Relaxed structures: amorphous SiO2/HfO2 with an oxide layer of 50% Ca and 50% Ge

Each slab has the added oxide between SiO2 below and HfO2 above. Learned potentials melted, quenched and relaxed it. DFT then relaxed only its middle, for up to 12 steps.

A slab (Ca4Ge4Hf24O108Si24), relaxed in r2SCAN:
164
Lattice="10.5 0 0 0 10.5 0 0 0 29" pbc="T T F"
O 8.869 8.301 5.293
O 10.175 5.834 5.414
O 6.502 7.397 5.54
O 6.655 10.052 5.543
O 0.759 0.532 5.55
O 0.396 3.266 5.596
O 6.299 2.237 5.679
O 8.28 4 5.694
O 0.887 8.255 5.855
Si 7.415 8.677 5.937
Si 10.03 7.358 5.981
Si 9.808 4.388 6.088
O 5.803 4.938 6.092
Si 6.811 3.659 6.286
Si 0.844 1.93 6.401
Si 6.358 0.833 6.524
Si 0.954 9.727 6.536
Si 6.037 6.415 6.735
O 2.39 1.992 6.964
O 4.859 0.7 7.24
O 2.43 9.941 7.204
O 7.738 0.859 7.423
O 4.779 7.23 7.377
O 9.678 7.114 7.544
O 10.222 1.77 7.6
O 7.6 8.695 7.579
O 10.159 9.803 7.558
Si 3.263 0.778 7.674
O 9.866 4.404 7.703
O 6.827 3.411 7.882
O 7.197 6.24 7.894
Si 9.21 0.554 8.07
Si 8.287 7.394 8.312
O 2.878 5.903 8.444
O 4.265 3.652 8.701
Si 3.914 7.117 8.72
Si 5.819 3.412 9.117
O 1.591 3.844 9.133
Si 0.013 4.261 9.156
O 3.182 0.949 9.271
Si 3.025 4.518 9.276
O 3.071 8.312 9.39
O 8.891 0.328 9.634
O 5.944 1.994 9.862
O 9.866 2.973 9.895
O 8.562 7.486 9.879
O 10.307 5.577 10.05
O 4.962 6.767 9.979
O 6.195 4.54 10.204
O 0.637 8.05 10.314
Si 9.935 7.032 10.659
Si 2.813 0.834 10.833
O 3.563 4.769 10.812
Si 2.177 8.332 10.797
Si 5.053 5.459 10.921
Si 8.527 0.275 11.211
O 1.56 1.827 11.186
Si 0.032 2.399 11.245
O 2.298 9.892 11.261
Si 5.784 1.58 11.403
O 6.942 0.459 11.604
O 4.215 1.163 11.67
O 9.05 9.403 11.808
O 9.438 1.425 11.909
O 2.539 7.415 12.04
O 0.075 3.742 12.143
O 9.654 6.929 12.273
O 6.122 2.779 12.458
O 5.554 5.421 12.485
Ge 9.255 8.42 13.226
Si 6.173 4.151 13.311
O 2.307 4.309 13.565
Ge 0.626 3.756 13.742
O 7.636 4.379 13.959
Ca 1.597 7.151 13.988
O 7.721 8.597 14.058
O 0.038 8.628 14.332
O 10.261 5.057 14.524
O 0.451 2.237 14.557
O 5.146 3.835 14.584
Ge 3.45 4.072 14.851
Si 8.706 4.89 15.103
O 5.456 6.742 15.399
O 8.315 6.334 15.633
Hf 7.049 7.883 15.731
Ca 4.661 0.811 15.777
O 3.041 2.683 15.806
O 3.001 5.454 15.842
O 2.568 0.131 16.018
Hf 1.338 1.672 16.199
O 8.837 3.816 16.319
O 2.945 8.075 16.34
O 5.827 9.437 16.348
Ge 4.058 6.79 16.386
O 0.825 2.983 17.676
O 7.606 8.089 17.76
Hf 2.599 9.618 17.816
O 0.837 0.456 17.853
O 4.59 6 17.933
O 4.408 0.501 17.988
O 0.579 5.659 18.011
O 7.687 0.318 18.1
O 4.451 3.215 18.105
Hf 9.645 4.302 18.114
Ca 2.543 4.418 18.149
O 7.773 5.272 18.224
Ca 9.61 9.455 18.179
Hf 6.072 9.552 18.391
Hf 6.001 4.367 18.502
O 1.239 8.389 18.57
O 4.114 8.601 18.705
O 9.442 2.745 19.377
Hf 0.85 1.635 19.566
Hf 4.241 1.729 19.575
O 6.419 2.834 19.619
Hf 0.664 6.834 19.633
Hf 7.872 6.878 19.572
Hf 7.905 1.437 19.7
O 2.49 2.802 19.793
Hf 4.42 7.002 19.759
O 9.457 7.969 19.776
O 2.553 0.276 19.936
O 6.221 8.043 19.884
O 2.598 5.974 20.018
O 6.007 0.316 20.115
O 9.639 0.322 20.127
O 9.547 5.446 20.09
O 5.897 5.504 20.113
O 0.799 1.459 21.753
O 4.303 1.454 21.753
O 7.807 1.458 21.757
O 0.803 6.71 21.765
O 4.305 6.705 21.762
O 7.81 6.707 21.761
O 4.308 9.427 21.947
O 0.806 4.182 21.961
O 4.302 4.178 21.951
O 7.807 4.181 21.956
O 0.807 9.429 21.953
O 7.811 9.43 21.951
Hf 2.557 0.044 22.233
Hf 6.059 0.045 22.236
Hf 9.558 0.049 22.239
Hf 2.555 5.296 22.249
Hf 6.055 5.295 22.242
Hf 9.557 5.299 22.25
Hf 0.804 2.707 23.343
Hf 4.303 2.707 23.338
Hf 7.805 2.709 23.343
Hf 0.807 7.963 23.348
Hf 4.308 7.961 23.343
Hf 7.809 7.961 23.344
O 2.553 1.414 23.704
O 6.054 1.414 23.709
O 9.555 1.416 23.714
O 2.557 6.668 23.72
O 6.06 6.665 23.714
O 9.556 6.669 23.723
O 2.557 3.855 23.776
O 6.051 3.856 23.766
O 9.554 3.858 23.776
O 2.56 9.11 23.767
O 6.058 9.108 23.765
O 9.558 9.112 23.771

A slab (Ca4Ge4Hf24O108Si24), relaxed in r2SCAN:
164
Lattice="10.5 0 0 0 10.5 0 0 0 29" pbc="T T F"
O 4.819 0.511 5.353
O 2.461 5.691 5.516
O 5.513 8.206 5.504
O 1.726 8.403 5.62
O 7.354 10.024 5.62
O 10.147 10.12 5.593
O 2.208 0.648 5.681
O 3.628 3.132 5.707
O 5.112 5.533 5.693
O 7.657 6.452 5.658
O 10.402 6.494 5.886
Si 5.764 9.775 5.948
Si 3.611 1.467 6.029
Si 3.704 4.766 6.119
Si 6.106 6.777 6.096
Si 1.202 9.896 6.099
Si 1.471 6.856 6.154
Si 8.765 9.824 6.437
Si 8.962 6.721 6.628
O 8.879 8.307 7.033
O 8.666 0.412 7.627
O 3.866 1.414 7.63
O 5.441 9.821 7.555
O 3.632 4.993 7.74
O 6.324 6.992 7.702
O 1.096 9.805 7.703
O 8.414 3.063 7.775
O 1.766 6.825 7.763
O 8.94 5.704 7.908
Si 5.03 0.634 8.446
Si 7.987 1.631 8.424
O 6.371 1.542 8.496
Si 3.048 6.274 8.584
Si 8.961 4.293 8.705
O 4.09 7.516 8.783
O 0.682 1.559 9.017
O 0.04 3.918 9.065
Si 5.657 7.249 9.123
Si 0.808 10.474 9.116
O 4.601 0.171 9.91
O 5.755 5.846 9.873
O 10.073 9.777 9.917
O 8.432 1.594 9.983
Si 0.858 2.846 10.002
O 7.861 4.332 9.964
O 2.751 5.532 10
O 6.399 8.354 10.045
O 2.078 10.196 10.066
O 2.424 2.896 10.454
O 5.169 3.427 10.504
Si 6.35 4.553 10.596
O 2.168 7.691 10.9
O 10.424 2.727 11.341
Si 2.108 9.201 11.301
Si 3.796 3.066 11.386
Si 4.611 0.155 11.523
Si 8.927 2.019 11.459
Si 2.656 6.239 11.458
Si 9.773 9.698 11.513
Si 6.851 8.703 11.575
O 8.47 8.775 11.691
O 4.227 1.614 12.048
O 6.063 10.084 11.98
O 4.134 6.581 12.091
O 9.406 0.611 12.19
O 6.399 4.999 12.184
O 0.73 9.296 12.207
O 3.42 9.66 12.166
O 7.989 2.7 12.511
O 1.544 5.677 12.456
O 3.562 4.053 12.598
O 6.429 7.578 12.622
Si 5.531 6.252 12.845
Ca 6.818 3.642 14.146
Ca 10.113 1.908 14.204
Hf 2.236 4.816 14.156
O 1.742 2.704 14.417
O 5.526 5.902 14.414
Ca 2.154 8.961 14.415
O 2.893 6.692 14.64
O 0.165 10.313 14.707
O 8.736 3.535 15.2
O 4.361 8.839 15.368
O 3.269 0.757 15.502
O 3.779 3.968 15.482
O 0.811 4.899 15.577
O 8.424 8.532 15.574
Ge 2.865 2.501 15.758
Hf 4.375 6.88 15.898
Ge 9.998 9.267 15.858
O 6.074 0.916 15.985
O 0.72 7.996 15.982
Ge 4.674 10.388 16.132
Hf 9.999 3.921 16.598
O 0.27 2.103 16.722
O 6.135 7.167 16.973
Ge 7.664 7.945 17.048
O 3.085 7.016 17.467
O 2.704 2.392 17.573
O 10.231 9.825 17.568
O 7.951 2.442 17.739
O 8.652 6.633 17.742
O 7.603 9.519 17.928
O 4.89 10.112 17.874
Hf 6.627 0.995 18.011
Hf 1.197 8.008 17.957
O 2.299 9.736 17.975
Hf 1.175 0.958 18.164
O 9.956 4.206 18.669
O 1.001 6.164 18.733
O 4.535 4.782 18.869
O 5.344 1.991 19.056
Ca 6.316 6.184 19.209
Hf 3.67 2.928 19.367
Hf 3.112 6.132 19.368
O 10.185 1.102 19.466
Hf 8.822 2.769 19.473
Hf 9.555 6.184 19.505
O 4.728 7.712 19.539
O 10.286 8.146 19.486
Hf 3.777 9.402 19.457
Hf 8.96 9.646 19.488
O 2.538 1.079 19.833
O 7.659 0.851 19.897
O 2.307 8.063 19.934
O 2.318 4.356 20.021
O 7.829 4.566 19.982
O 7.835 7.886 20
O 3.659 2.708 21.567
O 8.911 2.708 21.585
O 3.654 6.206 21.567
O 8.907 6.212 21.585
O 3.66 9.721 21.569
O 8.915 9.718 21.586
O 1.129 2.708 21.772
O 6.385 2.71 21.778
O 1.126 6.207 21.768
O 6.381 6.212 21.771
O 1.132 9.71 21.773
O 6.386 9.713 21.777
Hf 2.241 7.959 22.05
Hf 2.247 0.96 22.054
Hf 7.501 0.961 22.071
Hf 2.243 4.458 22.051
Hf 7.497 4.461 22.067
Hf 7.496 7.961 22.068
Hf 4.906 2.709 23.158
Hf 10.163 2.706 23.168
Hf 4.905 6.209 23.156
Hf 10.161 6.206 23.167
Hf 4.909 9.713 23.156
Hf 10.165 9.708 23.168
O 3.615 0.965 23.529
O 8.87 0.96 23.547
O 3.612 4.461 23.524
O 8.865 4.459 23.541
O 3.612 7.962 23.519
O 8.866 7.961 23.542
O 0.813 0.957 23.588
O 6.055 0.96 23.59
O 0.808 4.457 23.586
O 6.051 4.463 23.585
O 0.808 7.954 23.584
O 6.051 7.96 23.587

A slab (Ca4Ge4Hf24O108Si24), relaxed in r2SCAN:
164
Lattice="10.5 0 0 0 10.5 0 0 0 29" pbc="T T F"
O 3.032 5.545 5.336
O 3.666 2.724 5.413
O 1.016 7.548 5.371
O 8.821 7.913 5.637
O 10.329 9.98 5.561
O 4.324 0.111 5.797
O 6.169 8.656 5.761
O 1.853 0.997 5.944
O 6.963 6.157 6.001
Si 2.386 6.914 6.018
O 3.54 8.05 5.999
Si 10.304 8.427 6.039
O 9.912 2.078 6.057
Si 3.625 4.202 6.102
Si 3.38 1.358 6.264
Si 7.364 7.682 6.305
Si 4.714 9.126 6.342
Si 0.332 0.782 6.38
O 7.902 3.769 6.489
O 5.187 4.408 6.47
O 10.488 4.592 6.781
Si 6.7 4.818 6.847
Si 9.413 3.357 6.925
O 2.556 3.998 7.326
O 1.871 6.428 7.502
Si 1.29 4.928 7.738
O 10.494 8.426 7.67
O 3.558 1.579 7.871
O 7.48 7.823 7.904
O 4.841 9.188 7.943
O 0.295 0.471 7.983
O 9.469 2.91 8.486
O 6.757 5.049 8.458
Si 10.331 9.633 8.759
O 5.635 0.881 9.101
O 4.723 3.605 9.085
O 8.769 9.811 9.119
Si 4.442 2.005 9.204
O 0.88 4.52 9.256
Si 7.824 8.511 9.287
Si 5.248 9.817 9.34
Si 5.787 4.693 9.738
Si 10.251 3.457 9.788
O 6.463 8.983 9.97
O 0.689 9.251 10.057
O 8.594 7.499 10.272
O 3.994 9.554 10.337
O 0.311 2.043 10.387
O 4.899 5.834 10.513
O 4.062 1.787 10.817
O 6.81 4.197 10.877
O 9.352 4.245 10.867
Si 0.817 9.142 11.651
O 6.276 0.488 11.782
O 8.832 0.865 11.765
Si 10.35 1.456 11.825
Si 8.081 4.55 11.842
Si 8.733 7.589 11.883
Si 3.796 9.053 11.854
Si 4.85 1.22 12.147
Si 4.544 6.128 12.116
O 2.261 8.538 12.061
O 0.705 0.129 12.263
O 4.68 7.782 12.278
O 10.307 7.987 12.264
O 8.299 6.12 12.376
O 7.907 8.894 12.425
Si 7.661 0.008 12.477
O 0.069 2.738 12.741
O 3.098 5.659 12.696
O 4.024 10.394 12.793
O 7.931 3.605 13.121
O 5.484 5.32 13.151
O 5.164 2.324 13.265
O 2.63 2.901 13.923
O 7.591 0.484 14.048
Ca 1.661 6.954 13.985
Ge 0.93 3.002 14.229
Hf 4.079 4.238 14.224
Hf 6.989 2.556 14.492
O 0.496 4.672 14.685
O 1.719 9.231 14.866
O 0.237 1.641 15.048
Ca 3.922 9.94 15.357
O 3.009 5.337 15.505
O 6.029 8.921 15.465
O 5.536 3.531 15.556
Ge 7.281 10.073 15.777
Hf 0.597 10.434 15.84
O 8.302 2.776 15.938
O 9.056 9.546 15.939
O 6.285 1.091 16.062
Ge 1.322 5.063 16.239
O 1.087 6.861 16.296
O 2.509 0.776 16.567
O 1.639 3.319 16.636
O 3.587 8.693 17.393
Hf 6.007 2.603 17.506
O 10.419 4.763 17.5
Ge 2.501 2.194 17.61
Ca 5.707 7.922 17.612
Hf 9.126 3.083 17.678
O 7.25 4.248 17.73
O 0.494 9.44 17.662
O 7.337 9.616 17.664
O 3.964 3.212 17.901
Hf 1.894 7.868 17.908
O 10.287 1.472 18.012
Hf 9.082 8.445 17.951
O 7.802 7.002 18.346
O 7.723 1.9 18.575
O 2.372 6.085 18.638
O 5.388 1.088 18.681
O 5.235 6.134 18.845
O 10.479 7.218 18.89
O 2.168 1.366 19.14
Ca 3.807 10.212 19.197
Hf 3.845 4.768 19.323
Hf 7.08 5.364 19.298
Hf 0.527 0.184 19.359
Hf 7.02 0.156 19.363
Hf 0.423 5.335 19.366
O 9.082 9.61 19.64
O 9.114 4.261 19.703
O 1.891 9.138 19.754
O 5.707 9.169 19.828
O 5.635 3.865 19.859
O 1.965 4.008 19.865
O 0.301 5.211 21.456
O 3.81 5.211 21.452
O 7.306 5.21 21.456
O 0.304 10.464 21.456
O 3.811 10.466 21.451
O 7.314 10.46 21.46
O 0.305 2.687 21.645
O 3.808 2.689 21.645
O 7.305 2.683 21.645
O 0.309 7.939 21.648
O 3.813 7.941 21.636
O 7.315 7.936 21.647
Hf 2.055 3.807 21.938
Hf 5.559 3.807 21.939
Hf 9.054 3.806 21.938
Hf 2.062 9.058 21.934
Hf 5.565 9.059 21.934
Hf 9.062 9.059 21.945
Hf 0.307 1.222 23.037
Hf 3.809 1.224 23.034
Hf 7.307 1.222 23.041
Hf 0.306 6.473 23.037
Hf 3.809 6.476 23.029
Hf 7.308 6.471 23.038
O 2.057 5.186 23.402
O 5.559 5.185 23.408
O 9.056 5.182 23.408
O 2.063 10.434 23.402
O 5.559 10.435 23.404
O 9.062 10.433 23.417
O 2.056 2.375 23.465
O 5.557 2.376 23.469
O 9.056 2.374 23.465
O 2.062 7.625 23.459
O 5.557 7.626 23.46
O 9.059 7.624 23.473

A slab (Ca4Ge4Hf24O108Si24), relaxed in r2SCAN:
164
Lattice="10.5 0 0 0 10.5 0 0 0 29" pbc="T T F"
O 9.397 2.346 5.307
O 0.727 4.237 5.341
O 8.346 4.826 5.314
Si 9.644 3.925 5.709
O 1.41 1.772 5.777
O 10.32 10.194 5.798
O 6.551 6.678 5.921
O 3.377 3.662 5.984
Si 10.37 1.303 6.093
Si 1.814 3.294 6.187
O 2.364 9.515 6.302
Si 7.235 5.285 6.431
O 4.699 8.564 6.526
O 6.019 4.172 6.576
O 4.219 6.012 6.846
Si 0.819 9.331 6.753
Si 5.361 7.169 6.913
Si 4.443 4.417 6.968
O 0.429 7.787 7.081
O 9.6 4.135 7.296
Si 3.451 9.07 7.43
O 9.992 1.498 7.675
O 1.483 3.366 7.785
O 7.773 5.666 7.94
O 2.749 7.837 8.268
O 0.869 9.965 8.253
Si 0.24 4.218 8.414
Si 1.226 7.245 8.43
O 5.928 7.349 8.441
O 4.053 10.207 8.433
O 4.112 3.984 8.493
O 0.948 5.666 8.526
Si 10.428 0.563 8.928
Si 7.266 6.726 9.124
O 6.474 10.325 9.195
O 9.079 10.455 9.501
Si 4.957 0.175 9.645
O 8.033 8.109 9.551
O 4.699 1.76 9.764
O 10.395 3.627 9.846
O 0.689 7.849 9.803
Si 4.002 3.2 9.903
Si 7.767 9.669 9.912
O 0.75 1.226 10.148
O 2.487 3.135 10.488
O 7.201 5.924 10.546
Si 0.951 2.725 10.694
O 4.598 9.929 11.027
O 4.757 3.939 11.14
Si 1.267 7.581 11.297
O 1.89 6.159 11.525
O 7.487 10.045 11.485
O 2.304 8.8 11.672
O 8.758 1.826 11.881
O 8.984 4.506 11.918
Si 7.713 5.491 12.036
O 10.391 7.888 12.12
Si 3.726 9.284 12.223
Si 7.466 0.949 12.284
O 6.207 1.981 12.256
O 0.541 2.973 12.261
Si 5.482 3.435 12.508
Si 9.423 3.113 12.629
O 6.57 4.617 12.796
O 4.57 8.071 12.931
O 8.196 6.733 13.001
Ca 2.524 4.922 13.147
Si 9.687 7.307 13.421
O 3.488 10.443 13.365
O 4.46 3.338 13.747
O 7.511 0.497 13.841
O 9.068 3.122 14.188
O 0.131 6.34 14.276
Si 4.337 7.476 14.447
O 9.617 8.694 14.386
O 2.942 6.716 14.562
Ge 8.34 9.8 14.844
O 5.587 6.52 14.927
O 2.086 3.721 15.087
Ge 3.635 10.317 15.107
O 7.061 8.716 15.227
Ca 0.01 4.372 15.36
Ca 7.234 2.333 15.457
O 4.302 8.75 15.476
O 4.748 1.06 15.721
Ca 1.215 7.896 15.662
Hf 3.739 3.045 15.783
Ge 6.972 7.097 15.833
O 2.036 10.335 15.851
O 8.722 0.477 16.032
O 8.413 6.168 16.135
O 5.261 4.115 16.334
O 10.068 3.976 17.502
O 6.35 7.165 17.509
O 3.276 1.877 17.602
O 0.01 9.347 17.565
O 6.937 1.825 17.701
O 3.124 4.479 17.672
O 0.461 6.514 17.691
O 6.965 9.75 17.837
Hf 1.713 0.236 17.908
O 0.028 1.412 17.859
Hf 5.073 5.446 17.887
O 3.316 6.882 17.856
O 3.606 9.797 17.902
O 7.018 4.679 18.03
Hf 8.802 0.243 18.064
Hf 5.301 0.39 18.081
Hf 8.849 5.422 18.055
Ge 1.937 5.702 18.396
Hf 10.399 2.886 19.242
Hf 0.02 8.154 19.232
Hf 3.297 2.997 19.283
Hf 6.948 3.077 19.305
Hf 6.908 8.245 19.267
Hf 3.561 8.305 19.329
O 5.049 4.089 19.394
O 1.532 4.222 19.446
O 1.703 9.327 19.442
O 8.751 6.821 19.536
O 8.799 9.28 19.495
O 5.296 9.415 19.628
O 1.759 1.593 19.717
O 5.157 1.599 19.683
O 8.668 1.554 19.688
O 8.766 4.076 19.662
O 5.237 6.838 19.723
O 1.761 6.83 19.817
O 3.464 2.717 21.388
O 6.964 2.719 21.389
O 10.458 2.721 21.391
O 3.463 7.969 21.4
O 6.965 7.971 21.402
O 10.456 7.972 21.403
O 3.465 0.19 21.586
O 6.966 0.191 21.589
O 10.465 0.193 21.589
O 3.466 5.444 21.592
O 6.968 5.444 21.594
O 10.466 5.446 21.596
Hf 1.715 1.306 21.872
Hf 5.217 1.305 21.872
Hf 8.715 1.309 21.874
Hf 1.716 6.558 21.886
Hf 5.218 6.557 21.885
Hf 8.715 6.561 21.889
Hf 3.466 3.968 22.974
Hf 6.967 3.968 22.977
Hf 10.466 3.969 22.978
Hf 3.466 9.224 22.981
Hf 6.966 9.223 22.983
Hf 10.464 9.225 22.984
O 1.715 2.675 23.342
O 5.215 2.675 23.344
O 8.714 2.676 23.349
O 1.719 5.116 23.409
O 5.216 5.115 23.407
O 8.717 5.117 23.41
O 1.713 7.929 23.356
O 5.215 7.928 23.357
O 8.713 7.929 23.364
O 1.717 10.371 23.403
O 5.214 10.371 23.404
O 8.716 10.372 23.406

A slab (Ca4Ge4Hf24O108Si24), relaxed in r2SCAN:
164
Lattice="10.5 0 0 0 10.5 0 0 0 29" pbc="T T F"
O 9.19 0.723 5.307
O 6.332 1.3 5.286
O 3.861 0.31 5.449
O 1.359 10.039 5.533
O 3.289 8.157 5.713
O 3.444 5.372 5.866
Si 7.74 1.018 6.06
Si 4.929 1.329 6.14
Si 2.856 9.693 6.095
Si 10.483 0.13 6.178
O 4.402 2.863 6.22
Si 3.821 6.833 6.492
O 5.456 6.79 6.509
Si 3.469 4.04 6.815
O 7.414 4.981 6.779
O 7.447 10.14 6.842
O 1.947 3.514 6.865
O 8.003 7.577 6.875
O 0.426 1.409 7.048
O 7.867 2.301 7.047
O 9.841 3.925 7.013
O 9.927 9.384 7.051
Si 6.879 6.454 7.204
Si 0.567 2.962 7.439
Si 8.284 3.799 7.475
Si 8.409 9.022 7.48
O 5.157 0.792 7.673
O 3.045 9.826 7.726
O 3.082 6.84 7.97
O 3.98 4.497 8.32
O 5.314 8.679 8.493
Si 4.472 10.071 8.499
O 6.716 6.516 8.823
O 0.556 2.949 9.057
O 8.104 3.951 9.067
Si 3.46 5.818 9.127
O 8.279 9.181 9.072
Si 5.729 7.544 9.576
O 4.073 10.438 10.011
O 2.215 5.548 10.085
O 4.51 6.598 10.074
Si 8.083 9.917 10.477
O 9.471 0.292 10.622
Si 8.564 4.276 10.581
Si 0.633 2.787 10.652
O 9.119 5.724 10.782
O 6.903 0.4 10.852
O 6.321 8.206 10.894
O 1.212 1.285 11.089
O 9.641 3.126 11.159
Si 0.19 0.107 11.644
O 1.742 3.608 11.553
O 7.267 3.929 11.582
Ca 3.459 0.997 11.669
Si 2.237 5.165 11.668
O 8.321 8.906 11.799
O 0.815 9.166 11.794
Ca 9.848 7.174 12.146
O 3.78 5.162 12.255
O 1.414 6.247 12.486
Si 6.8 8.261 12.472
Ca 2.631 8.174 12.679
Ca 7.739 0.932 12.77
O 5.22 7.461 12.861
O 10.091 0.786 13.065
Si 7.285 4.189 13.169
Si 4.767 5.966 13.286
O 8.71 4.867 13.582
O 7.695 7.278 13.559
O 2.846 10.245 13.589
O 6.005 5.023 13.651
O 6.751 9.519 13.664
O 7.248 2.78 13.981
O 0.069 3.155 14.342
Si 10.28 1.548 14.508
O 3.835 6.274 14.58
O 1.048 8.661 14.713
Si 9.738 4.494 14.768
Si 1.998 10.072 14.945
Ge 7.475 8.38 14.955
O 10.493 5.893 15.063
O 1.022 0.85 15.22
O 8.831 1.286 15.237
Ge 7.658 2.556 15.828
Ge 0.324 7.437 15.822
O 9.061 8.359 15.832
O 6.121 8.334 16.008
O 8.847 3.962 16.05
O 2.369 4.213 16.132
Ge 3.173 5.731 16.072
O 6.029 2.991 16.27
O 2.8 9.857 16.319
O 2.096 7.06 16.481
O 4.353 5.506 17.407
O 7.963 2.133 17.642
O 0.156 7.591 17.643
O 7.499 10.082 17.776
O 0.385 2.375 17.887
O 0.301 4.925 17.88
Hf 2.107 8.908 17.924
O 0.352 10.048 17.9
O 3.808 2.657 17.974
Hf 1.954 3.648 18.026
Hf 5.521 3.833 18.02
Hf 5.926 8.764 17.971
O 7.38 4.675 18.089
O 7.551 7.513 18.058
O 3.995 8.109 18.073
Hf 9.127 8.971 18.212
Hf 9.199 3.755 18.283
O 5.465 0.02 19.064
O 2.42 10.475 19.215
Hf 7.436 1.042 19.263
O 2.321 5.211 19.318
Hf 0.443 1.007 19.354
Hf 3.936 1.275 19.426
Hf 0.411 6.309 19.388
Hf 3.938 6.514 19.369
Hf 7.351 6.163 19.487
O 5.487 5.212 19.635
O 5.8 2.495 19.709
O 9.133 10.454 19.665
O 9.19 5.207 19.769
O 2.053 7.712 19.759
O 2.096 2.439 19.869
O 9.164 2.457 19.865
O 5.753 7.723 19.851
O 9.361 7.762 19.863
O 0.442 1.325 21.496
O 3.938 1.326 21.498
O 7.441 1.325 21.497
O 0.443 6.576 21.5
O 3.939 6.575 21.501
O 7.438 6.577 21.501
O 0.439 3.847 21.689
O 3.94 3.848 21.694
O 7.441 3.848 21.692
O 0.44 9.097 21.691
O 3.943 9.1 21.69
O 7.439 9.097 21.695
Hf 2.189 2.729 21.982
Hf 5.69 2.73 21.982
Hf 9.19 2.729 21.981
Hf 2.191 7.98 21.985
Hf 5.689 7.978 21.987
Hf 9.19 7.979 21.986
Hf 0.441 0.064 23.078
Hf 3.942 0.064 23.079
Hf 7.441 0.063 23.08
Hf 0.44 5.313 23.079
Hf 3.939 5.314 23.082
Hf 7.44 5.313 23.08
O 5.691 1.348 23.449
O 9.19 1.349 23.45
O 2.189 1.353 23.454
O 2.187 4.162 23.508
O 5.691 4.158 23.511
O 9.191 4.16 23.509
O 2.19 6.604 23.457
O 5.687 6.599 23.457
O 9.19 6.6 23.454
O 2.191 9.414 23.507
O 5.689 9.408 23.516
O 9.191 9.41 23.512

A slab (Ca4Ge4Hf24O108Si24), relaxed in r2SCAN:
164
Lattice="10.5 0 0 0 10.5 0 0 0 29" pbc="T T F"
O 3.067 4.83 5.271
O 4.667 7.1 5.339
O 5.625 4.54 5.391
O 2.52 8.545 5.466
O 5.421 1.825 5.652
O 1.335 2.779 5.681
O 0.708 10.421 5.724
Si 4.436 5.567 5.785
O 0.04 7.7 5.801
O 4.965 9.688 5.784
O 9.241 5.176 5.912
Si 4.02 8.399 6.076
O 3.071 0.876 6.172
O 7.597 3.036 6.15
Si 1.106 8.886 6.184
Si 1.522 1.25 6.287
Si 5.995 3.208 6.256
Si 2.011 4.146 6.313
Si 4.64 0.647 6.418
Si 10.241 6.297 6.579
O 1.077 5.396 6.767
Si 8.636 4.002 6.881
O 4.352 5.691 7.406
O 9.753 3.099 7.622
O 2.792 3.655 7.666
O 6.56 7.599 7.739
O 3.855 8.33 7.705
O 1.115 1.322 7.832
O 5.402 3.393 7.78
O 1.316 8.785 7.81
O 5.012 0.699 8.002
O 7.817 4.798 8.037
O 9.558 6.74 7.998
Si 4.153 4.334 8.265
Si 10.461 2.067 8.64
Si 2.661 8.774 8.728
Si 8.626 5.834 8.967
Si 6.633 7.669 9.262
O 2.831 10.275 9.267
Si 4.244 0.516 9.433
O 9.547 1.019 9.49
O 0.679 2.961 9.82
O 4.466 4.692 9.861
O 9.723 5.127 9.908
O 2.419 7.773 9.948
O 7.352 9.003 9.916
O 7.612 6.51 9.981
O 5.259 7.281 10.2
O 3.904 1.777 10.433
O 5.099 10.044 10.393
Si 10.227 3.894 10.717
Si 4.82 5.926 10.915
Si 9.253 1.285 11.07
O 8.904 2.92 11.115
Si 7.669 9.382 11.421
O 7.88 0.539 11.498
Si 2.581 7.628 11.53
Ca 6.553 3.194 11.656
O 3.371 6.184 11.699
O 9.084 8.721 11.858
Si 4.895 9.634 11.947
O 10.422 1.013 12.117
Si 3.725 1.799 12.11
O 0.441 4.343 12.079
O 5.901 5.452 12.084
O 1.109 7.636 12.171
O 3.609 8.68 12.196
O 6.367 9.091 12.394
O 4.523 3.115 12.511
Si 10.044 7.67 12.641
O 4.491 0.502 12.717
O 2.202 1.98 12.726
O 9.359 6.21 12.655
Ca 2.635 4.355 12.905
O 7.851 4.176 13.369
Si 0.711 1.577 13.468
Ge 9.667 4.508 13.465
Ge 6.642 5.46 13.793
O 10.405 2.933 14.031
O 10.04 8.14 14.211
O 7.404 6.865 14.533
O 0.81 0.547 14.641
O 2.533 4.93 14.852
O 5.459 4.96 14.902
O 9.777 5.314 15.064
Ge 9.066 6.961 15.124
Hf 3.905 4.976 16.268
Ca 0.188 9.772 16.357
Ca 0.982 4.7 16.506
O 9.457 7.634 16.63
O 2.725 6.446 16.876
O 2.926 3.413 16.972
O 3.765 0.437 18.216
O 8.371 0.5 18.211
O 4.844 5.553 18.204
O 0.769 0.766 18.27
O 0.586 3.287 18.265
O 0.811 8.573 18.26
O 0.634 5.98 18.449
O 7.84 5.956 18.433
O 7.709 8.429 18.425
Hf 2.598 2.051 18.488
O 4.266 8.21 18.459
O 7.647 3.027 18.585
Hf 2.404 7.326 18.623
O 4.624 2.858 18.739
Hf 9.472 7.335 18.703
Hf 9.559 2.008 18.812
Hf 6.06 7.304 18.825
Ge 6.175 2.382 19.307
Hf 4.172 9.88 19.822
Hf 7.847 9.91 19.825
O 2.547 3.575 19.943
Hf 0.777 4.627 19.931
Hf 4.324 4.638 19.948
Hf 0.849 9.984 19.917
Hf 7.875 4.734 20
O 9.589 8.831 20.111
O 6.011 8.908 20.137
O 6.169 0.892 20.203
O 9.538 3.557 20.223
O 2.651 6.067 20.248
O 2.482 8.808 20.179
O 2.493 0.892 20.384
O 9.629 0.873 20.434
O 6.049 6.149 20.435
O 9.527 6.103 20.416
O 6.13 3.663 20.538
O 0.822 4.99 22.053
O 4.319 4.988 22.055
O 7.819 4.989 22.053
O 0.821 10.24 22.052
O 4.319 10.238 22.053
O 7.821 10.239 22.05
O 0.822 2.267 22.246
O 4.321 2.266 22.247
O 7.82 2.266 22.246
O 0.821 7.516 22.247
O 4.321 7.515 22.25
O 7.822 7.515 22.246
Hf 2.57 1.153 22.537
Hf 6.07 1.153 22.535
Hf 9.571 1.154 22.535
Hf 2.57 6.402 22.539
Hf 6.071 6.402 22.538
Hf 9.571 6.403 22.537
Hf 0.822 3.738 23.636
Hf 4.321 3.738 23.637
Hf 7.821 3.738 23.637
Hf 0.821 8.99 23.637
Hf 4.322 8.988 23.637
Hf 7.822 8.989 23.634
O 2.568 5.033 24.013
O 6.07 5.034 24.012
O 9.571 5.032 24.009
O 2.569 10.283 24.01
O 6.072 10.284 24.009
O 9.569 10.283 24.007
O 2.572 2.591 24.061
O 6.071 2.592 24.061
O 9.57 2.591 24.06
O 2.571 7.842 24.062
O 6.072 7.843 24.06
O 9.571 7.841 24.061
